Relaxed surfaces of LiMgMo2N4 (P-3m1)

Miller indices refer to the conventional cell with roughly a = 2.9 Å, c = 10.5 Å. A slab's termination, or an adsorbate's site, needn't be the most stable one. Unless it was free, the lattice is the bulk crystal's, which may come from another functional.

A (0001) slab (2 Li, 2 Mg, 4 Mo and 8 N atoms), relaxed in RPBE:
16
Lattice="2.9395 0 0 0 5.0914 0 0 0 25.2052" pbc="T T F"
Li 0 5.087 7.709
N 1.47 4.248 8.688
N 0 1.674 8.768
Mo 1.47 0.859 9.937
Mo 0 3.378 9.9
N 0 1.707 11.248
N 1.47 4.233 11.209
Mg 1.47 2.551 12.609
Mg 0 5.086 12.597
N 1.47 0.838 13.957
N 0 3.405 13.997
Mo 0 1.687 15.268
Mo 1.47 4.26 15.306
N 1.47 0.872 16.437
N 0 3.389 16.517
Li 1.47 2.55 17.496

A (0001) slab with Cl added as an adsorbate (1 Cl, 8 Li, 8 Mg, 16 Mo and 32 N atoms), relaxed in RPBE with the first 36 atoms held:
65
Lattice="5.8791 5.0914 0 -5.8791 5.0914 0 0 0 25.2052" pbc="T T F"
Li -2.94 5.087 6.459
Li 0 5.087 6.459
Li 2.94 5.087 6.459
Li 0 10.178 6.459
N -4.409 4.248 7.438
N -1.47 4.248 7.438
N 1.47 4.248 7.438
N 4.409 4.248 7.438
N 0 1.674 7.518
N -2.94 6.766 7.518
N 0 6.766 7.518
N 2.94 6.766 7.518
Mo -2.94 3.378 8.65
Mo 0 3.378 8.65
Mo 2.94 3.378 8.65
Mo 0 8.469 8.65
Mo -4.409 5.95 8.687
Mo -1.47 5.95 8.687
Mo 1.47 5.95 8.687
Mo 4.409 5.95 8.687
N 0 1.707 9.998
N -4.409 4.233 9.959
N -1.47 4.233 9.959
N 1.47 4.233 9.959
N 4.409 4.233 9.959
N -2.94 6.799 9.998
N 0 6.799 9.998
N 2.94 6.799 9.998
Mg -2.94 5.086 11.347
Mg 0 5.086 11.347
Mg 2.94 5.086 11.347
Mg 0 10.177 11.347
Mg -1.47 2.551 11.359
Mg 1.47 2.551 11.359
Mg -1.47 7.643 11.359
Mg 1.47 7.643 11.359
N -2.941 3.403 12.748
N 0 3.406 12.723
N 2.941 3.403 12.748
N -4.408 5.928 12.706
N -1.472 5.933 12.712
N 1.472 5.933 12.712
N 4.408 5.928 12.706
N 0 8.492 12.754
Mo 0 1.693 14.029
Mo -2.946 6.783 14.042
Mo 0 6.776 14.039
Mo 2.946 6.783 14.042
Mo -4.409 4.254 14.064
Mo -1.471 4.256 14.056
Mo 1.471 4.256 14.056
Mo 4.409 4.254 14.064
N 0 3.387 15.189
N -4.414 5.962 15.168
N -1.473 5.974 15.186
N 1.473 5.974 15.186
N 4.414 5.962 15.168
N -2.93 3.381 15.256
N 2.93 3.381 15.256
N 0 8.469 15.27
Li -1.496 7.66 16.355
Li 1.496 7.66 16.355
Li -1.336 2.556 16.555
Li 1.336 2.556 16.555
Cl 0 2.395 18.387

A (0001) slab with Cl added as an adsorbate (1 Cl, 8 Li, 8 Mg, 16 Mo and 32 N atoms), relaxed in RPBE with the first 36 atoms held:
65
Lattice="5.8791 5.0914 0 -5.8791 5.0914 0 0 0 25.2052" pbc="T T F"
Li -2.94 5.087 6.459
Li 0 5.087 6.459
Li 2.94 5.087 6.459
Li 0 10.178 6.459
N -4.409 4.248 7.438
N -1.47 4.248 7.438
N 1.47 4.248 7.438
N 4.409 4.248 7.438
N 0 1.674 7.518
N -2.94 6.766 7.518
N 0 6.766 7.518
N 2.94 6.766 7.518
Mo -2.94 3.378 8.65
Mo 0 3.378 8.65
Mo 2.94 3.378 8.65
Mo 0 8.469 8.65
Mo -4.409 5.95 8.687
Mo -1.47 5.95 8.687
Mo 1.47 5.95 8.687
Mo 4.409 5.95 8.687
N 0 1.707 9.998
N -4.409 4.233 9.959
N -1.47 4.233 9.959
N 1.47 4.233 9.959
N 4.409 4.233 9.959
N -2.94 6.799 9.998
N 0 6.799 9.998
N 2.94 6.799 9.998
Mg -2.94 5.086 11.347
Mg 0 5.086 11.347
Mg 2.94 5.086 11.347
Mg 0 10.177 11.347
Mg -1.47 2.551 11.359
Mg 1.47 2.551 11.359
Mg -1.47 7.643 11.359
Mg 1.47 7.643 11.359
N -2.937 3.409 12.732
N -4.409 5.94 12.714
N -1.47 5.933 12.712
N 1.47 5.929 12.697
N 4.409 5.933 12.712
N -0.002 8.501 12.732
N 0 3.404 12.756
N 2.939 3.404 12.756
Mo -0.005 1.691 14.047
Mo -4.409 4.259 14.048
Mo -2.935 6.782 14.047
Mo 0.004 6.788 14.029
Mo 2.935 6.788 14.029
Mo -1.468 4.259 14.063
Mo 1.47 4.255 14.069
Mo 4.407 4.259 14.063
N 1.47 5.964 15.149
N -2.939 3.391 15.22
N -4.409 5.975 15.187
N -1.461 5.973 15.184
N 4.401 5.973 15.184
N -0.001 8.482 15.22
N -0.013 3.377 15.27
N 2.952 3.377 15.27
Li 1.47 2.58 16.365
Li -1.613 2.53 16.463
Li -1.327 7.621 16.463
Li 1.47 7.73 16.457
Cl 1.47 7.29 18.552

A (0001) slab with Cl added as an adsorbate (1 Cl, 8 Li, 8 Mg, 16 Mo and 32 N atoms), relaxed in RPBE with the first 36 atoms held:
65
Lattice="5.8791 5.0914 0 -5.8791 5.0914 0 0 0 25.2052" pbc="T T F"
Li -2.94 5.087 6.459
Li 0 5.087 6.459
Li 2.94 5.087 6.459
Li 0 10.178 6.459
N -4.409 4.248 7.438
N -1.47 4.248 7.438
N 1.47 4.248 7.438
N 4.409 4.248 7.438
N 0 1.674 7.518
N -2.94 6.766 7.518
N 0 6.766 7.518
N 2.94 6.766 7.518
Mo -2.94 3.378 8.65
Mo 0 3.378 8.65
Mo 2.94 3.378 8.65
Mo 0 8.469 8.65
Mo -4.409 5.95 8.687
Mo -1.47 5.95 8.687
Mo 1.47 5.95 8.687
Mo 4.409 5.95 8.687
N 0 1.707 9.998
N -4.409 4.233 9.959
N -1.47 4.233 9.959
N 1.47 4.233 9.959
N 4.409 4.233 9.959
N -2.94 6.799 9.998
N 0 6.799 9.998
N 2.94 6.799 9.998
Mg -2.94 5.086 11.347
Mg 0 5.086 11.347
Mg 2.94 5.086 11.347
Mg 0 10.177 11.347
Mg -1.47 2.551 11.359
Mg 1.47 2.551 11.359
Mg -1.47 7.643 11.359
Mg 1.47 7.643 11.359
N -2.936 3.398 12.741
N -0.002 3.4 12.742
N 2.941 3.4 12.742
N -4.409 5.932 12.692
N -1.461 5.935 12.718
N 1.47 5.931 12.71
N 4.401 5.935 12.718
N -0.004 8.49 12.741
Mo 0.001 1.685 14.024
Mo -4.409 4.24 14.026
Mo -2.94 6.777 14.024
Mo 1.47 4.238 14.065
Mo -1.466 4.259 14.061
Mo 4.405 4.259 14.061
Mo 0.008 6.787 14.06
Mo 2.932 6.787 14.06
N 1.47 5.943 15.142
N -2.943 3.416 15.249
N -0.004 3.362 15.247
N 2.944 3.362 15.247
N -4.409 5.938 15.163
N -1.474 5.961 15.19
N 4.413 5.961 15.19
N 0.003 8.507 15.249
Li -1.499 2.518 16.388
Li -1.44 7.61 16.388
Li 1.47 2.504 16.488
Li -4.409 4.62 16.717
Cl -4.409 6.253 18.361
